Relaxed structures from a DFT study of Pb on In's site in free-standing monolayer InSe

They can include metastable forms and reference structures, such as a clean host or a free molecule. Learned potentials proposed many of the starting structures, and made any amorphous part.

A slab (In71PbSe72, charge +2, net moment 1 μB), relaxed in r2SCAN+rVV10:
144
Lattice="24.0428 0 0 -12.0214 20.8217 0 0 0 21" pbc="T T F"
Se 4.018 2.32 7.817
Se 8.011 2.308 7.839
Se 12.021 2.306 7.841
Se 16.029 2.309 7.836
Se 20.023 2.32 7.813
Se 0 2.447 7.808
Se -2.011 5.792 7.832
Se 2.01 5.792 7.833
Se 6.003 5.784 7.84
Se 18.036 5.785 7.835
Se 0 9.244 7.847
Se -4.016 9.251 7.828
Se 4.013 9.25 7.827
Se 8.006 9.258 7.844
Se 16.033 9.257 7.837
Se -6.019 12.719 7.828
Se 6.016 12.72 7.826
Se 10.014 12.729 7.838
Se 14.027 12.728 7.835
Se -8.012 16.185 7.831
Se -4.016 16.2 7.847
Se 4.014 16.198 7.843
Se 8.009 16.185 7.83
Se 12.021 16.18 7.815
Se -9.903 19.599 7.807
Se 9.902 19.598 7.806
Se -6.001 19.667 7.834
Se -2.004 19.673 7.828
Se 2.001 19.672 7.826
Se 5.999 19.666 7.829
Se 10.008 5.778 7.881
Se 14.033 5.779 7.876
Se 12.021 9.264 7.879
Se -2.013 12.719 7.876
Se 2.012 12.718 7.87
Se -0.001 16.205 7.872
In -0.001 0 8.54
In 4.07 0.041 9.13
In 8.025 -0.002 9.12
In 16.016 -0.001 9.117
In 19.969 0.041 9.125
In 10.016 3.446 9.119
In 14.025 3.448 9.117
In 2.071 3.506 9.13
In 6.023 3.477 9.117
In 18.017 3.478 9.113
In 21.969 3.506 9.127
In -4.014 6.949 9.117
In -0.001 6.929 9.116
In 12.023 6.94 9.114
In 4.01 6.951 9.12
In 7.992 6.95 9.119
In 16.048 6.951 9.117
In -6.008 10.413 9.116
In -2.014 10.385 9.111
In 2.013 10.388 9.112
In 6.002 10.416 9.118
In 9.999 10.423 9.117
In 14.045 10.423 9.117
In -8.01 13.871 9.118
In -4.034 13.885 9.112
In 0.002 13.882 9.106
In 4.031 13.885 9.112
In 8.006 13.872 9.117
In 12.022 13.865 9.115
In 10.02 17.274 9.127
In 14.02 17.275 9.128
In -6.021 17.357 9.116
In -2.019 17.372 9.112
In 2.019 17.371 9.112
In 6.017 17.355 9.114
In 0 20.814 9.117
Pb 0 -0.001 11.605
In 4.039 0.017 11.913
In 8.017 -0.001 11.908
In 16.025 0 11.905
In 20.002 0.018 11.908
In 10.016 3.446 11.906
In 14.027 3.448 11.904
In 2.034 3.49 11.912
In 6.016 3.473 11.907
In 18.025 3.474 11.903
In 22.006 3.489 11.91
In -0.001 6.93 11.902
In 4.007 6.944 11.908
In 7.992 6.95 11.907
In 12.023 6.94 11.908
In 20.032 6.942 11.905
In 16.049 6.95 11.904
In -6.008 10.413 11.903
In -2.015 10.385 11.899
In 2.014 10.388 11.9
In 6.002 10.416 11.905
In 9.999 10.425 11.905
In 14.045 10.424 11.904
In -8.014 13.878 11.906
In -4.035 13.885 11.899
In 0.002 13.882 11.902
In 4.032 13.885 11.898
In 8.011 13.879 11.906
In 12.022 13.875 11.905
In 10.016 17.314 11.909
In 14.025 17.315 11.91
In -6.02 17.357 11.901
In -2.019 17.373 11.9
In 2.02 17.372 11.899
In 6.017 17.356 11.899
In 0 20.814 11.904
Se -0.002 2.273 13.105
Se 10.009 5.779 13.143
Se 14.034 5.778 13.145
Se 12.022 9.264 13.143
Se -2.012 12.719 13.134
Se 2.012 12.719 13.139
Se 0 16.205 13.138
Se -10.054 19.685 13.107
Se 10.052 19.685 13.104
Se 4.011 2.316 13.194
Se 8.008 2.309 13.185
Se 12.022 2.305 13.181
Se 16.034 2.309 13.182
Se 20.029 2.316 13.19
Se -2.003 5.783 13.187
Se 2.001 5.783 13.19
Se 6.003 5.781 13.185
Se 18.037 5.78 13.184
Se -4.013 9.249 13.188
Se 0 9.246 13.166
Se 4.01 9.25 13.192
Se 8.007 9.259 13.179
Se 16.034 9.257 13.183
Se -6.018 12.722 13.188
Se 6.016 12.724 13.191
Se 10.016 12.732 13.182
Se 14.025 12.73 13.184
Se -8.015 16.196 13.188
Se -4.015 16.199 13.166
Se 4.014 16.199 13.168
Se 8.012 16.197 13.187
Se 12.02 16.189 13.192
Se -6.013 19.663 13.189
Se -2.005 19.671 13.191
Se 2.006 19.67 13.19
Se 6.012 19.663 13.186

A slab (In71PbSe72, charge +1), relaxed in r2SCAN+rVV10:
144
Lattice="24.0428 0 0 -12.0214 20.8217 0 0 0 21" pbc="T T F"
Se 4.024 2.322 7.822
Se 8.022 2.313 7.846
Se 12.021 2.312 7.846
Se 16.02 2.313 7.844
Se 20.019 2.324 7.816
Se 0 2.447 7.812
Se -2.01 5.798 7.837
Se 2.01 5.799 7.839
Se 6.014 5.789 7.845
Se 10.019 5.784 7.846
Se 14.023 5.784 7.844
Se 18.028 5.791 7.842
Se -4.009 9.26 7.839
Se 0 9.256 7.841
Se 4.008 9.259 7.841
Se 8.013 9.253 7.844
Se 12.021 9.252 7.844
Se 16.029 9.254 7.843
Se -6.007 12.721 7.841
Se -2.003 12.726 7.841
Se 2.002 12.725 7.84
Se 6.006 12.72 7.84
Se 10.013 12.718 7.842
Se 14.029 12.718 7.842
Se -8.006 16.183 7.842
Se -4.006 16.194 7.843
Se -0.001 16.194 7.842
Se 4.004 16.193 7.841
Se 8.004 16.181 7.837
Se 12.022 16.176 7.82
Se -9.903 19.599 7.811
Se 9.903 19.599 7.81
Se -5.995 19.663 7.843
Se -1.999 19.663 7.844
Se 1.997 19.663 7.842
Se 5.993 19.663 7.838
In 0 0.001 8.542
In 4.077 0.04 9.131
In 8.034 0.002 9.125
In 12.021 0.002 9.125
In 16.006 0.002 9.122
In 19.962 0.042 9.125
In 2.076 3.513 9.128
In 6.035 3.483 9.119
In 10.026 3.475 9.125
In 14.016 3.476 9.123
In 18.008 3.484 9.115
In 21.965 3.513 9.128
In 8.022 6.944 9.124
In 12.021 6.94 9.124
In 16.019 6.945 9.122
In -0.001 6.952 9.117
In 4.02 6.957 9.121
In 20.023 6.958 9.119
In -2.005 10.415 9.118
In 2.004 10.415 9.118
In 6.012 10.409 9.122
In 10.018 10.401 9.122
In 14.024 10.401 9.121
In 18.03 10.41 9.121
In -4.004 13.878 9.12
In -0.001 13.881 9.118
In 4.003 13.878 9.118
In 8.005 13.861 9.12
In 12.021 13.852 9.116
In 16.036 13.861 9.121
In -6.001 17.345 9.121
In -2 17.35 9.121
In 1.998 17.35 9.12
In 6 17.345 9.118
In 10.016 17.267 9.126
In 14.024 17.27 9.131
Pb -12.019 20.818 11.609
In 4.047 0.018 11.911
In 8.027 0.003 11.912
In 12.022 0.002 11.911
In 16.016 0.002 11.908
In 19.997 0.019 11.905
In 2.038 3.495 11.909
In 6.027 3.48 11.908
In 10.024 3.474 11.911
In 14.019 3.475 11.909
In 18.017 3.48 11.904
In 22.005 3.495 11.908
In 4.016 6.95 11.908
In 8.021 6.944 11.909
In 12.021 6.94 11.91
In 16.021 6.944 11.907
In 0 6.952 11.901
In 20.027 6.95 11.906
In -6.012 10.41 11.907
In -2.005 10.414 11.903
In 2.004 10.415 11.903
In 6.012 10.41 11.908
In 10.018 10.403 11.908
In 14.024 10.403 11.907
In -4.005 13.878 11.905
In 0 13.881 11.904
In 4.004 13.878 11.904
In 8.01 13.869 11.907
In 12.022 13.863 11.905
In 16.032 13.868 11.908
In -6 17.346 11.905
In -2 17.35 11.907
In 6.002 17.346 11.902
In 10.013 17.309 11.906
In 14.03 17.311 11.912
In 2 17.35 11.905
Se 0 2.275 13.101
Se -10.05 19.685 13.108
Se 10.049 19.683 13.101
Se 4.014 2.318 13.19
Se 8.016 2.314 13.186
Se 12.022 2.313 13.188
Se 16.028 2.314 13.182
Se 20.028 2.318 13.187
Se -2.002 5.787 13.183
Se 2 5.787 13.184
Se 6.012 5.786 13.184
Se 10.019 5.785 13.188
Se 14.025 5.784 13.187
Se 18.031 5.786 13.181
Se -4.006 9.256 13.184
Se 0 9.255 13.18
Se 4.005 9.256 13.184
Se 8.014 9.255 13.187
Se 12.021 9.254 13.186
Se 16.029 9.255 13.185
Se -6.008 12.724 13.185
Se -2.003 12.724 13.182
Se 2.002 12.725 13.181
Se 6.008 12.725 13.184
Se 10.017 12.723 13.181
Se 14.025 12.722 13.182
Se -8.01 16.193 13.184
Se -4.006 16.193 13.183
Se 0.001 16.193 13.183
Se 4.007 16.194 13.18
Se 8.01 16.194 13.183
Se 12.02 16.186 13.187
Se -6.009 19.66 13.187
Se -2.002 19.662 13.188
Se 2.003 19.662 13.186
Se 6.01 19.661 13.182

A slab (In71PbSe72, net moment 1 μB), relaxed in r2SCAN+rVV10:
144
Lattice="24.0428 0 0 -12.0214 20.8217 0 0 0 21" pbc="T T F"
Se -9.947 19.625 7.733
Se 9.92 19.609 7.689
Se 8.01 2.316 7.815
Se 12.019 2.314 7.814
Se 16.028 2.316 7.808
Se 20.045 2.314 7.837
Se 0.001 2.384 7.752
Se -2.006 5.785 7.835
Se 2.005 5.779 7.841
Se 6.01 5.779 7.816
Se 10.017 5.783 7.812
Se 14.023 5.784 7.809
Se 18.031 5.782 7.809
Se -4.006 9.256 7.807
Se 0 9.253 7.817
Se 4.005 9.253 7.811
Se 8.013 9.251 7.813
Se 12.021 9.251 7.808
Se 16.029 9.253 7.81
Se -6.006 12.722 7.804
Se -2.003 12.723 7.814
Se 2.002 12.722 7.814
Se 6.005 12.719 7.805
Se 10.019 12.721 7.804
Se 14.024 12.722 7.804
Se -8.011 16.188 7.824
Se -4.006 16.194 7.813
Se -0.002 16.194 7.813
Se 4.001 16.191 7.807
Se 8.006 16.182 7.814
Se 12.024 16.201 7.828
Se -6.01 19.668 7.834
Se -2.004 19.664 7.81
Se 1.997 19.664 7.807
Se 5.997 19.665 7.818
Se 3.996 2.309 7.853
In 11.991 20.79 8.845
In 8.023 0.003 9.092
In 12.02 -0.001 9.086
In 16.016 0.004 9.085
In -1.992 3.47 9.109
In 1.988 3.467 9.121
In 6.014 3.472 9.102
In 10.016 3.471 9.089
In 14.025 3.472 9.086
In 18.027 3.473 9.091
In -0.001 6.947 9.104
In 4.014 6.945 9.095
In 8.014 6.938 9.089
In 12.021 6.94 9.086
In 16.027 6.939 9.085
In 20.026 6.948 9.089
In -6.009 10.411 9.083
In -2.005 10.41 9.09
In 2.004 10.41 9.091
In 6.009 10.409 9.086
In 10.019 10.409 9.083
In 14.023 10.41 9.083
In -4.008 13.88 9.087
In 0 13.881 9.089
In 4.007 13.879 9.086
In 8.011 13.867 9.082
In 12.021 13.875 9.084
In 16.031 13.868 9.084
In -6.005 17.346 9.096
In 6.003 17.346 9.084
In -10.01 17.359 9.094
In -2.004 17.352 9.089
In 2.002 17.352 9.086
In 10.005 17.359 9.078
In -8.023 20.809 9.111
In 8.017 20.806 9.083
In 8.037 0.004 11.875
In 12.025 0 11.871
In 16.015 0.006 11.868
In -1.991 3.5 11.901
In 1.988 3.5 11.914
In 6.014 3.473 11.886
In 10.018 3.473 11.875
In 14.025 3.473 11.871
In 18.028 3.474 11.874
In 8.016 6.94 11.875
In 12.021 6.94 11.871
In 16.026 6.94 11.87
In -0.001 6.958 11.887
In 4.023 6.961 11.877
In 20.02 6.961 11.872
In -6.011 10.412 11.867
In -2.005 10.415 11.875
In 2.007 10.416 11.877
In 6.013 10.415 11.87
In 10.02 10.409 11.869
In 14.023 10.409 11.868
In -4.006 13.879 11.873
In 0.002 13.883 11.873
In 4.009 13.882 11.871
In 8.012 13.867 11.865
In 12.022 13.875 11.867
In 16.036 13.86 11.866
In -9.991 17.349 11.886
In -5.998 17.343 11.88
In 6.003 17.347 11.867
In -1.999 17.352 11.875
In 2.004 17.353 11.872
In 10.003 17.357 11.869
In -8 20.796 11.904
In 8.012 20.806 11.874
Pb 0.033 0.033 11.962
Se 4.003 2.31 13.148
Se 12.023 2.314 13.146
Se 16.026 2.316 13.15
Se 20.037 2.31 13.134
Se 14.023 5.785 13.148
Se 8.016 9.256 13.145
Se 12.021 9.253 13.146
Se 16.028 9.255 13.142
Se -2.002 12.727 13.149
Se 2.006 12.729 13.149
Se 6.01 12.723 13.149
Se 10.019 12.722 13.145
Se 14.024 12.72 13.145
Se -7.996 16.164 13.144
Se 0.004 16.195 13.149
Se 4.004 16.193 13.149
Se 8.007 16.179 13.133
Se 12.02 16.198 13.126
Se 5.993 19.665 13.136
Se 8.019 2.315 13.157
Se -2.022 5.822 13.154
Se 2.02 5.825 13.159
Se 6.015 5.788 13.158
Se 10.02 5.785 13.15
Se 18.028 5.787 13.15
Se -4.012 9.267 13.153
Se 0 9.271 13.158
Se 4.014 9.269 13.156
Se -6.005 12.717 13.15
Se -3.996 16.188 13.154
Se 9.917 19.604 13.245
Se -5.974 19.66 13.152
Se -1.99 19.663 13.155
Se 2.001 19.664 13.151
Se -0.007 2.497 13.311
Se -9.878 19.574 13.29

A slab (In71PbSe72, charge +1), relaxed in HSE06:
144
Lattice="24.2335 0 0 -12.1167 20.9868 0 0 0 21" pbc="T T F"
Se 4.057 2.342 7.832
Se 20.175 2.343 7.834
Se -0.001 2.461 7.825
Se 12.116 16.301 7.836
Se -9.987 19.756 7.821
Se 9.987 19.757 7.829
Se 8.087 2.332 7.858
Se 12.117 2.331 7.861
Se 16.147 2.332 7.861
Se -2.026 5.846 7.857
Se 2.025 5.846 7.857
Se 6.062 5.838 7.86
Se 10.099 5.831 7.861
Se 14.135 5.831 7.862
Se 18.171 5.838 7.863
Se -4.04 9.334 7.865
Se 0 9.331 7.866
Se 4.04 9.334 7.864
Se 8.077 9.329 7.864
Se 12.117 9.326 7.863
Se 16.157 9.328 7.865
Se -6.053 12.821 7.864
Se -2.018 12.826 7.867
Se 2.018 12.826 7.867
Se 6.054 12.822 7.864
Se 10.093 12.818 7.863
Se 14.141 12.817 7.862
Se -8.069 16.31 7.857
Se -4.036 16.321 7.864
Se 0 16.321 7.865
Se 4.037 16.321 7.866
Se 8.067 16.31 7.859
Se -6.043 19.818 7.854
Se -2.014 19.818 7.861
Se 2.014 19.818 7.862
Se 6.042 19.818 7.858
In 0.001 0.002 8.519
In 4.11 0.041 9.117
In 8.098 0.003 9.115
In 12.117 0.002 9.12
In 16.135 0.003 9.119
In 20.121 0.044 9.122
In 2.094 3.54 9.12
In 6.084 3.512 9.109
In 10.106 3.503 9.117
In 14.128 3.503 9.119
In 18.149 3.513 9.113
In 22.139 3.541 9.121
In 0 7.007 9.118
In 4.052 7.012 9.119
In 8.087 7 9.119
In 12.117 6.995 9.12
In 16.147 7 9.121
In 20.182 7.012 9.121
In -2.02 10.498 9.123
In 2.02 10.498 9.123
In 6.061 10.492 9.123
In 10.098 10.483 9.121
In 14.136 10.483 9.121
In 18.173 10.492 9.124
In -4.036 13.988 9.122
In 0 13.991 9.124
In 4.036 13.988 9.123
In 8.07 13.971 9.121
In 12.117 13.96 9.114
In 16.163 13.972 9.119
In 10.097 17.404 9.123
In 14.135 17.405 9.121
In -6.049 17.483 9.115
In -2.015 17.487 9.12
In 2.015 17.488 9.121
In 6.048 17.483 9.118
Pb 0.001 -0.002 11.613
In 4.08 0.019 11.912
In 8.091 0.003 11.916
In 12.117 0.002 11.92
In 16.144 0.003 11.919
In 20.156 0.02 11.917
In 2.055 3.521 11.914
In 6.075 3.508 11.912
In 10.104 3.502 11.918
In 14.13 3.502 11.919
In 18.159 3.507 11.916
In 22.18 3.521 11.915
In 0 7.004 11.916
In 4.048 7.004 11.92
In 8.085 6.999 11.919
In 12.117 6.995 11.921
In 16.149 6.999 11.921
In 20.187 7.004 11.922
In -6.06 10.492 11.924
In -2.02 10.496 11.923
In 2.021 10.496 11.923
In 6.061 10.492 11.924
In 10.098 10.486 11.921
In 14.136 10.486 11.921
In -4.037 13.989 11.922
In 0 13.991 11.923
In 4.037 13.989 11.923
In 8.075 13.98 11.922
In 12.117 13.973 11.917
In 16.159 13.979 11.92
In 10.095 17.447 11.918
In 14.14 17.447 11.915
In -6.049 17.484 11.913
In -2.016 17.488 11.919
In 2.017 17.488 11.921
In 6.051 17.484 11.917
Se 0.001 2.289 13.084
Se -10.131 19.843 13.083
Se 10.135 19.843 13.085
Se 4.047 2.336 13.173
Se 8.08 2.333 13.169
Se 12.117 2.332 13.175
Se 16.154 2.333 13.172
Se 20.188 2.337 13.176
Se -2.017 5.829 13.174
Se 2.018 5.829 13.172
Se 6.06 5.83 13.171
Se 10.098 5.829 13.175
Se 14.136 5.83 13.177
Se 18.174 5.83 13.173
Se -4.038 9.328 13.179
Se 0 9.325 13.175
Se 4.039 9.327 13.178
Se 8.078 9.327 13.178
Se 12.117 9.326 13.177
Se 16.156 9.327 13.179
Se -6.058 12.826 13.178
Se -2.019 12.825 13.178
Se 2.02 12.825 13.178
Se 6.058 12.826 13.179
Se 10.098 12.824 13.173
Se 14.137 12.824 13.173
Se -8.076 16.326 13.171
Se -4.04 16.325 13.173
Se 0 16.324 13.177
Se 4.041 16.324 13.175
Se 8.077 16.325 13.174
Se 12.118 16.316 13.177
Se -6.058 19.819 13.17
Se -2.019 19.82 13.175
Se 2.019 19.82 13.176
Se 6.06 19.819 13.173

A slab (In71PbSe72, charge -1), relaxed in r2SCAN+rVV10:
144
Lattice="24.0428 0 0 -12.0214 20.8217 0 0 0 21" pbc="T T F"
Se -0.001 2.284 7.729
Se 8 2.316 7.681
Se 12.02 2.313 7.669
Se 16.041 2.316 7.68
Se -2.001 5.763 7.727
Se 1.999 5.761 7.728
Se 6.008 5.766 7.681
Se 10.016 5.78 7.665
Se 14.024 5.78 7.664
Se 18.034 5.767 7.679
Se 0 9.24 7.687
Se 4.004 9.249 7.663
Se 8.016 9.249 7.669
Se 16.026 9.249 7.668
Se -4.005 9.25 7.661
Se 12.021 9.251 7.664
Se -6.01 12.724 7.661
Se -2.005 12.72 7.675
Se 2.005 12.72 7.675
Se 6.009 12.723 7.662
Se 10.028 12.73 7.679
Se 14.013 12.73 7.678
Se -8.028 16.203 7.725
Se -4.016 16.197 7.687
Se 0 16.194 7.676
Se 4.015 16.196 7.686
Se 8.027 16.202 7.724
Se -10.039 19.674 7.726
Se -6.03 19.669 7.729
Se -2.007 19.661 7.664
Se 2.005 19.661 7.663
Se 6.028 19.668 7.726
Se 10.035 19.673 7.72
Se 3.978 2.294 7.771
Se 20.063 2.295 7.768
Se 12.022 16.223 7.766
In 10.011 3.466 8.944
In 14.03 3.466 8.943
In 8.01 6.932 8.944
In 12.021 6.937 8.938
In 16.031 6.933 8.942
In -6.008 10.409 8.933
In -2.006 10.403 8.949
In 2.005 10.403 8.95
In 6.007 10.409 8.935
In 10.02 10.413 8.942
In 14.022 10.413 8.942
In -4.013 13.878 8.949
In 0 13.878 8.947
In 4.012 13.878 8.949
In -2.007 17.353 8.95
In 2.006 17.353 8.95
In -0.001 20.815 8.936
In 8.016 0 8.955
In 16.025 0 8.954
In -1.953 3.445 9.029
In 1.952 3.444 9.031
In 5.998 3.461 8.985
In 18.043 3.461 8.982
In -0.001 6.933 8.991
In 4.011 6.939 8.955
In 20.03 6.939 8.953
In 8.014 13.873 8.953
In 12.021 13.891 8.981
In 16.027 13.873 8.952
In -6.015 17.35 8.989
In 6.014 17.35 8.987
In -10.012 17.403 9.027
In 10.011 17.403 9.024
In -8.061 20.786 9.031
In 8.06 20.786 9.026
In 12.017 20.814 9.24
In 8.054 0 11.734
In 15.988 0 11.733
In 10.014 3.47 11.728
In 14.028 3.47 11.727
In 8.015 6.933 11.728
In 12.021 6.937 11.722
In 16.026 6.933 11.726
In 4.03 6.972 11.735
In 20.011 6.973 11.733
In -6.01 10.409 11.717
In -2.008 10.41 11.735
In 2.007 10.41 11.735
In 6.009 10.409 11.718
In 10.022 10.409 11.727
In 14.02 10.409 11.726
In 7.997 13.841 11.732
In 16.046 13.839 11.732
In -4.008 13.873 11.735
In 0 13.878 11.73
In 4.007 13.874 11.735
In -2 17.351 11.735
In 2 17.351 11.735
In 0 20.817 11.719
In -1.973 3.511 11.82
In 1.97 3.51 11.823
In 5.998 3.461 11.767
In 18.042 3.462 11.765
In -0.001 6.949 11.777
In 12.021 13.889 11.764
In -6.001 17.342 11.775
In 6.001 17.342 11.773
In -9.966 17.354 11.818
In 9.969 17.356 11.815
In -7.997 20.77 11.822
In 7.998 20.772 11.817
Pb 0.004 0.006 12.392
Se 4.003 2.309 13.046
Se 8.028 2.314 13.019
Se 12.021 2.311 12.994
Se 16.014 2.314 13.017
Se 20.037 2.31 13.043
Se 6.02 5.792 13.019
Se 10.023 5.784 13.003
Se 14.019 5.784 13.002
Se 18.021 5.792 13.017
Se -2.052 5.869 13.037
Se 2.05 5.869 13.038
Se 12.021 9.244 13.002
Se -4.021 9.279 13.015
Se -0.001 9.282 13.021
Se 4.019 9.279 13.016
Se 8.015 9.251 12.994
Se 16.027 9.251 12.992
Se -5.994 12.697 13.015
Se -2 12.724 13.006
Se 2 12.724 13.007
Se 5.994 12.698 13.016
Se 10.013 12.706 13.017
Se 14.029 12.706 13.017
Se -7.963 16.107 13.034
Se 7.965 16.11 13.032
Se -3.981 16.176 13.021
Se 0 16.188 13.007
Se 3.982 16.177 13.021
Se 12.021 16.192 13.041
Se -5.915 19.658 13.036
Se -1.975 19.659 13.016
Se 1.975 19.66 13.016
Se 5.917 19.66 13.033
Se -0.003 2.744 13.339
Se -9.652 19.446 13.335
Se 9.657 19.451 13.328

A slab (In71PbSe72, charge -2, net moment 1 μB), relaxed in r2SCAN+rVV10:
144
Lattice="24.0428 0 0 -12.0214 20.8217 0 0 0 21" pbc="T T F"
Se -9.9 19.608 7.393
Se 9.922 19.618 7.431
Se 8.009 9.235 7.645
Se 12.027 9.237 7.636
Se -5.988 12.695 7.629
Se 5.993 12.697 7.619
Se 10.017 12.706 7.6
Se 14.035 12.704 7.604
Se -7.973 16.151 7.591
Se -3.988 16.187 7.63
Se 0.003 16.192 7.649
Se 3.995 16.189 7.629
Se 7.98 16.155 7.592
Se 12.024 16.195 7.6
Se 7.997 2.323 7.676
Se 12.027 2.319 7.674
Se 16.058 2.324 7.686
Se 6 5.766 7.685
Se 10.018 5.777 7.662
Se 14.038 5.776 7.67
Se 18.053 5.763 7.698
Se -3.983 9.217 7.679
Se 0.002 9.208 7.711
Se 3.988 9.22 7.667
Se 16.044 9.233 7.656
Se -1.994 12.7 7.663
Se 1.998 12.702 7.658
Se -5.998 19.68 7.661
Se -1.998 19.673 7.653
Se 2.008 19.674 7.657
Se 6.011 19.681 7.67
Se 3.94 2.343 7.794
Se 20.108 2.338 7.81
Se -1.973 5.694 7.838
Se 1.978 5.695 7.827
Se 0.004 2.169 7.882
In -9.981 17.397 8.804
In 9.989 17.392 8.814
In 8.018 0.003 8.939
In 12.025 -0.002 8.938
In 16.035 0.002 8.945
In 10.011 3.467 8.944
In 8.008 6.929 8.939
In 12.026 6.934 8.93
In -5.993 10.394 8.926
In 6 10.394 8.913
In 10.02 10.407 8.899
In 14.031 10.407 8.905
In -8.003 13.861 8.885
In -4.004 13.877 8.914
In 0.003 13.878 8.928
In 4.01 13.876 8.907
In 8.009 13.86 8.877
In 12.025 13.882 8.863
In -6.007 17.343 8.891
In 6.013 17.342 8.895
In -2.002 17.354 8.92
In 2.008 17.353 8.92
In -8.085 20.766 8.899
In 8.091 20.765 8.924
In 5.997 3.462 8.988
In 14.041 3.465 8.95
In 18.054 3.462 9.006
In 4.004 6.919 8.978
In 16.045 6.928 8.951
In 20.046 6.917 8.994
In -1.997 10.394 8.962
In 2.003 10.395 8.955
In 12.05 20.421 8.959
In 0.005 6.927 9.064
In -1.915 3.385 9.186
In 1.925 3.389 9.179
In 12.025 13.887 11.646
In -10.028 17.422 11.599
In 10.024 17.403 11.608
In 8.015 0.01 11.723
In 12.021 0.001 11.726
In 16.028 0.009 11.729
In 10.014 3.47 11.733
In 14.037 3.469 11.739
In 8.017 6.941 11.728
In 12.026 6.942 11.717
In 16.037 6.94 11.74
In -6.019 10.439 11.713
In 2.013 10.435 11.745
In 6.026 10.435 11.699
In 10.026 10.419 11.687
In 14.026 10.419 11.693
In -8.022 13.893 11.669
In -4.016 13.9 11.703
In 0.002 13.898 11.715
In 4.02 13.897 11.696
In 8.024 13.883 11.661
In 6.024 17.35 11.683
In -6.022 17.353 11.678
In -2.009 17.363 11.709
In 2.011 17.361 11.709
In -8.065 20.801 11.704
In 8.057 20.792 11.729
In 5.995 3.475 11.773
In 18.058 3.472 11.79
In -4.036 6.997 11.773
In 0.005 6.993 11.849
In 4.045 6.997 11.757
In -2.007 10.435 11.752
Pb -0.028 0.27 11.963
In -1.908 3.537 11.998
In 1.921 3.538 11.99
Se 10.029 12.737 12.945
Se -8.043 16.203 12.914
Se 8.038 16.185 12.917
Se 12.027 16.217 12.865
Se 4.017 2.278 13.038
Se 8.022 2.313 13.021
Se 12.023 2.314 13.003
Se 16.027 2.31 13.031
Se 6.03 5.8 13.036
Se 10.027 5.79 13.001
Se 14.022 5.79 13.006
Se -4.033 9.321 13.031
Se 4.041 9.319 13.02
Se 8.027 9.271 12.976
Se 12.024 9.264 12.974
Se 16.022 9.272 12.987
Se 6.029 12.746 12.967
Se 14.018 12.738 12.951
Se -6.027 12.754 12.975
Se -2.011 12.765 12.995
Se 2.016 12.763 12.992
Se -4.018 16.211 12.976
Se 0.001 16.213 12.983
Se 4.018 16.205 12.975
Se -6.017 19.665 12.955
Se -2.004 19.668 12.999
Se 2.002 19.666 13
Se 6.007 19.656 12.97
Se 20.039 2.276 13.054
Se 18.022 5.799 13.052
Se -2.059 5.932 13.115
Se 2.073 5.932 13.106
Se 0.005 9.34 13.064
Se -9.951 19.588 13.074
Se 9.927 19.554 13.098
Se 0.013 2.824 13.607
